Relaxed surfaces of BaLa3Cu2N4 (Amm2)

Miller indices refer to the conventional cell with roughly a = 5.4 Å, b = 5.4 Å, c = 12.4 Å. A slab's termination, or an adsorbate's site, needn't be the most stable one. Unless it was free, the lattice is the bulk crystal's, which may come from another functional.

A (100) slab with BaCuLaN2 beyond the crystal's formula (Ba3Cu5La7N10), relaxed in r2SCAN:
25
Lattice="5.4702 0 0 2.7351 6.0903 0 0 0 26.7624" pbc="T T F"
Ba 5.47 4.301 7.693
La 2.735 1.926 8.111
N 2.735 4.15 8.136
Cu 2.735 6.048 8.087
N 5.47 1.774 8.17
N 5.47 4.329 10.524
Cu 2.735 0.096 10.59
N 2.735 1.991 10.594
La 2.735 4.394 10.63
La 5.47 1.98 10.681
Cu 5.47 0.028 13.381
N 5.47 1.862 13.381
La 2.735 1.959 13.381
N 2.735 4.224 13.381
Ba 5.47 4.527 13.381
La 5.47 1.98 16.081
La 2.735 4.394 16.132
Cu 2.735 0.096 16.173
N 2.735 1.991 16.169
N 5.47 4.329 16.238
N 5.47 1.774 18.592
N 2.735 4.15 18.627
La 2.735 1.926 18.651
Cu 2.735 6.048 18.676
Ba 5.47 4.301 19.07

A (100) slab with Ba2La2N4 beyond the crystal's formula (Ba6Cu8La14N20), relaxed in r2SCAN:
48
Lattice="6.6763 0 0 2.1943 9.9801 0 0 0 26.7624" pbc="T T F"
Ba 3.894 1.725 7.706
Ba 1.579 6.727 7.68
Cu 4.319 4.937 8.035
La 7.263 3.251 8.141
N 2.592 4.161 8.101
Cu 8.802 9.942 8.082
N 5.96 5.664 8.179
N 7.063 9.172 8.168
N 1.589 0.671 8.253
La 5.001 8.264 8.341
N 1.528 6.646 10.483
N 3.992 1.83 10.575
Cu 5.675 2.552 10.631
N 7.4 3.319 10.617
La 2.838 4.403 10.597
La 7.465 9.214 10.626
La 1.912 0.865 10.748
La 6.184 5.793 10.7
N 5.326 8.407 10.693
Ba 1.971 6.882 13.295
La 5.184 8.342 13.334
Cu 0.088 0.033 13.391
N 1.769 0.741 13.371
La 0.749 3.352 13.428
N 2.802 4.262 13.35
Cu 4.523 5.024 13.371
N 6.204 5.731 13.392
N 7.237 9.252 13.412
Ba 4.212 1.892 13.468
La 6.347 5.855 16.014
La 1.749 0.803 16.062
N 0.891 3.417 16.069
La 3.029 4.224 16.137
Cu 3.434 7.542 16.131
N 5.159 8.309 16.145
N 1.751 6.82 16.187
La 7.273 9.393 16.165
N 3.769 1.656 16.28
La 7.241 3.274 18.421
N 6.024 5.661 18.51
N 1.525 0.674 18.584
N 2.628 4.182 18.595
La 5.022 8.241 18.622
Cu 4.367 4.952 18.681
N 7.028 9.151 18.662
Cu 8.755 9.927 18.727
Ba 3.82 1.737 19.082
Ba 1.653 6.716 19.056
